Relaxed structures: Fm-3m BaSe(100) on Fm-3m RbBr(100)

1 cell of BaSe(100) on 1 of RbBr(100), with [01-1] along [011]; the film is strained by +3.7% and +3.7% in the plane and −1.1% along its normal. The learned potential PET-MAD placed the film on the substrate, for up to three pairs of terminations. DFT then relaxed up to 6 Å on each side of the interface, with the rest of the substrate held and the rest of the film rigid, and the same atoms of each slab alone.

The interface (6 Ba, 6 Br, 6 Rb and 6 Se atoms), relaxed in r2SCAN+rVV10:
24
Lattice="4.8483 0 0 0 4.8483 0 0 0 50.4" pbc="T T F"
Rb 2.424 2.425 6.781
Br 4.847 4.847 6.781
Rb 0.011 0.009 10.196
Br 2.419 2.424 10.203
Br 0 0 13.635
Rb 2.424 2.424 13.635
Rb 0 0 17.064
Br 2.424 2.424 17.064
Rb 2.411 2.408 20.509
Br 4.835 4.833 20.485
Rb 4.819 4.808 23.949
Br 2.395 2.384 23.953
Ba 2.389 2.393 27.346
Se 4.813 4.817 27.328
Se 2.387 2.394 30.576
Ba 4.812 4.818 30.585
Ba 2.386 2.393 33.856
Se 4.81 4.817 33.856
Se 2.386 2.393 37.123
Ba 4.81 4.817 37.123
Ba 2.391 2.399 40.41
Se 4.807 4.821 40.403
Se 2.384 2.396 43.618
Ba 4.811 4.819 43.589

The strained slab of Fm-3m BaSe(100) alone (6 Ba and 6 Se atoms), relaxed in r2SCAN+rVV10:
12
Lattice="4.8483 0 0 0 4.8483 0 0 0 30.24" pbc="T T F"
Ba 2.384 2.397 7.019
Se 4.805 4.817 6.988
Se 2.38 2.396 10.21
Ba 4.808 4.822 10.204
Ba 2.382 2.392 13.491
Se 4.806 4.816 13.491
Se 2.382 2.392 16.758
Ba 4.806 4.816 16.758
Ba 2.387 2.398 20.045
Se 4.803 4.82 20.037
Ba 4.807 4.818 23.224
Se 2.38 2.395 23.252
